Relaxed structures: I41/amd Sn(110) on I4/mcm Hf2Ge(211)

10 cells of Sn(110) on 3 of Hf2Ge(211), with [1-12] along [1-31]; the film is strained by +2.9% and −1.8% in the plane and −0.2% along its normal. The learned potential PET-MAD placed the film on the substrate, for up to three pairs of terminations. DFT then relaxed up to 6 Å on each side of the interface, with the rest of the substrate held and the rest of the film rigid, and the same atoms of each slab alone.

The interface (Ge30Hf60Sn60), relaxed in r2SCAN+rVV10:
150
Lattice="-6.8012 8.2919 0 -9.2233 -8.2919 0 0 0 38.4" pbc="T T F"
Ge -9.919 -6.829 7.306
Ge -11.379 1.463 7.306
Ge -6.037 1.463 7.306
Hf -12.71 -3.145 7.801
Hf -7.368 -3.145 7.801
Hf -8.828 5.146 7.801
Hf -10.148 -1.019 8.063
Hf -4.806 -1.019 8.063
Hf -6.266 7.273 8.063
Hf -7.346 -6.352 8.171
Hf -8.806 1.94 8.171
Hf -3.464 1.94 8.171
Hf -10.141 -4.312 8.493
Hf -4.799 -4.312 8.493
Ge -12.778 -0.436 8.527
Ge -7.436 -0.436 8.527
Ge -2.095 -0.436 8.527
Hf -6.259 3.979 8.493
Ge -8.751 -2.367 10.019
Ge -3.409 -2.367 10.019
Ge -4.869 5.925 10.019
Hf -9.909 -6.898 10.226
Hf -11.368 1.394 10.226
Hf -6.027 1.394 10.226
Hf -7.364 -4.757 10.553
Hf -8.824 3.535 10.553
Hf -3.482 3.535 10.553
Hf -11.429 -1.869 10.689
Hf -6.087 -1.869 10.689
Hf -7.547 6.423 10.689
Hf -14.19 0.246 10.988
Hf -8.848 0.246 10.988
Hf -3.507 0.246 10.988
Ge -10.036 -4.264 11.29
Ge -11.496 4.028 11.29
Ge -6.154 4.028 11.29
Ge -12.79 2.13 12.556
Ge -7.448 2.13 12.556
Ge -2.107 2.13 12.556
Hf -13.963 -2.376 12.8
Hf -8.621 -2.376 12.8
Hf -3.28 -2.376 12.8
Hf -11.413 -0.26 13.109
Hf -6.071 -0.26 13.109
Hf -0.73 -0.26 13.109
Hf -8.659 -5.667 13.287
Hf -10.119 2.624 13.287
Hf -4.777 2.624 13.287
Hf -11.451 -3.551 13.596
Hf -6.11 -3.551 13.596
Hf -7.569 4.74 13.596
Ge -14.084 0.235 13.839
Ge -8.742 0.235 13.839
Ge -3.401 0.235 13.839
Ge -10.049 -1.652 15.136
Ge -4.696 -1.666 15.07
Ge -6.164 6.638 15.127
Hf -12.666 2.115 15.37
Hf -7.333 2.127 15.361
Hf -1.978 2.136 15.368
Hf -8.675 -4.058 15.7
Hf -10.112 4.232 15.699
Hf -4.798 4.269 15.691
Hf -12.728 -1.156 15.907
Hf -7.367 -1.191 15.852
Hf -2.036 -1.18 15.873
Hf -4.833 0.952 16.149
Hf -8.689 -7.349 16.168
Hf -10.14 0.955 16.177
Ge -5.993 -3.592 16.37
Ge -11.359 -3.538 16.404
Ge -7.453 4.729 16.419
Ge -3.46 2.823 17.626
Ge -7.291 -5.492 17.705
Ge -8.719 2.818 17.711
Hf -4.596 -1.636 17.768
Hf -6.106 6.678 17.937
Hf -9.953 -1.666 17.966
Hf -7.363 0.4 18.235
Hf -2.077 0.467 18.244
Hf -12.711 0.482 18.33
Hf -10.016 -4.891 18.374
Hf -6.073 3.25 18.352
Hf -11.391 3.404 18.41
Hf -7.376 -2.946 18.646
Hf -12.765 -2.838 18.711
Hf -8.893 5.422 18.731
Ge -8.717 -7.289 18.985
Ge -4.741 0.83 19.016
Ge -10.073 0.965 18.977
Sn -4.891 -2.432 20.456
Sn -3.06 2.784 20.451
Sn -6.228 5.018 20.522
Sn -11.135 -1.071 20.726
Sn -8.132 -1.075 20.768
Sn -1.273 -0.793 20.774
Sn -14.12 -0.59 20.781
Sn -6.045 -5.343 20.858
Sn -9.555 3.151 20.892
Sn -8.919 -4.756 20.996
Sn -6.838 1.635 21.029
Sn -10.164 -6.941 22.87
Sn -12.004 -2.939 22.932
Sn -10.673 1.17 22.883
Sn -4.49 1.187 22.902
Sn -9.139 5.463 22.852
Sn -8.729 -2.814 23.128
Sn -5.594 -3.001 23.242
Sn -13.814 1.214 23.184
Sn -5.919 5.35 23.361
Sn -2.995 -0.709 24.925
Sn -6.237 -0.617 24.921
Sn -10.788 -4.879 25.013
Sn -12.487 -0.82 25.025
Sn -9.376 -0.615 24.958
Sn -4.699 3.233 25.005
Sn -11.026 3.329 25.02
Sn -7.932 3.456 25.018
Sn -6.676 7.674 25.011
Sn -7.632 -4.884 25.113
Sn -8.374 -6.929 27.118
Sn -13.377 -2.783 27.118
Sn -10.172 -2.783 27.118
Sn -6.967 -2.783 27.118
Sn -3.762 -2.783 27.118
Sn -11.97 1.363 27.118
Sn -8.765 1.363 27.118
Sn -5.56 1.363 27.118
Sn -2.356 1.363 27.118
Sn -7.359 5.509 27.118
Sn -9.273 -4.856 29.194
Sn -6.068 -4.856 29.194
Sn -14.276 -0.711 29.194
Sn -11.071 -0.711 29.194
Sn -7.866 -0.711 29.194
Sn -4.661 -0.711 29.194
Sn -1.456 -0.711 29.194
Sn -9.664 3.435 29.194
Sn -6.459 3.435 29.194
Sn -3.254 3.435 29.194
Sn -9.966 -6.936 31.2
Sn -11.764 -2.79 31.2
Sn -8.559 -2.79 31.2
Sn -5.354 -2.79 31.2
Sn -13.562 1.356 31.2
Sn -10.357 1.356 31.2
Sn -7.152 1.356 31.2
Sn -3.947 1.356 31.2
Sn -8.95 5.502 31.2
Sn -5.745 5.502 31.2

The strained slab of I41/amd Sn(110) alone (Sn60), relaxed in r2SCAN+rVV10:
60
Lattice="-6.8012 8.2919 0 -9.2233 -8.2919 0 0 0 24" pbc="T T F"
Sn -9.653 -4.562 6.796
Sn -6.448 -4.562 6.797
Sn -14.645 -0.427 6.793
Sn -11.44 -0.427 6.793
Sn -8.235 -0.428 6.793
Sn -5.03 -0.427 6.793
Sn -1.825 -0.427 6.793
Sn -10.044 3.729 6.796
Sn -6.84 3.728 6.796
Sn -3.635 3.729 6.796
Sn -9.726 -6.789 8.771
Sn -11.516 -2.644 8.777
Sn -8.311 -2.643 8.778
Sn -5.106 -2.643 8.777
Sn -13.322 1.502 8.771
Sn -10.118 1.502 8.771
Sn -6.913 1.502 8.771
Sn -3.708 1.502 8.772
Sn -8.702 5.648 8.777
Sn -5.498 5.648 8.777
Sn -11.018 -4.734 10.938
Sn -7.813 -4.734 10.939
Sn -12.823 -0.584 10.937
Sn -9.619 -0.584 10.937
Sn -6.414 -0.584 10.937
Sn -3.208 -0.584 10.938
Sn -11.409 3.558 10.938
Sn -8.204 3.558 10.938
Sn -5 3.558 10.938
Sn -6.805 7.708 10.937
Sn -8.453 -6.828 13.051
Sn -13.457 -2.682 13.051
Sn -10.252 -2.682 13.051
Sn -7.047 -2.682 13.051
Sn -3.842 -2.682 13.051
Sn -12.05 1.464 13.051
Sn -8.845 1.464 13.051
Sn -5.64 1.464 13.051
Sn -2.435 1.464 13.051
Sn -7.438 5.61 13.051
Sn -9.352 -4.755 15.127
Sn -6.147 -4.755 15.127
Sn -14.355 -0.609 15.127
Sn -11.15 -0.609 15.127
Sn -7.946 -0.609 15.127
Sn -4.741 -0.609 15.127
Sn -1.536 -0.609 15.127
Sn -9.744 3.537 15.127
Sn -6.539 3.537 15.127
Sn -3.334 3.537 15.127
Sn -10.045 -6.834 17.133
Sn -11.843 -2.688 17.133
Sn -8.638 -2.688 17.133
Sn -5.433 -2.688 17.133
Sn -13.641 1.458 17.133
Sn -10.436 1.458 17.133
Sn -7.231 1.458 17.133
Sn -4.027 1.458 17.133
Sn -9.03 5.604 17.133
Sn -5.825 5.604 17.133
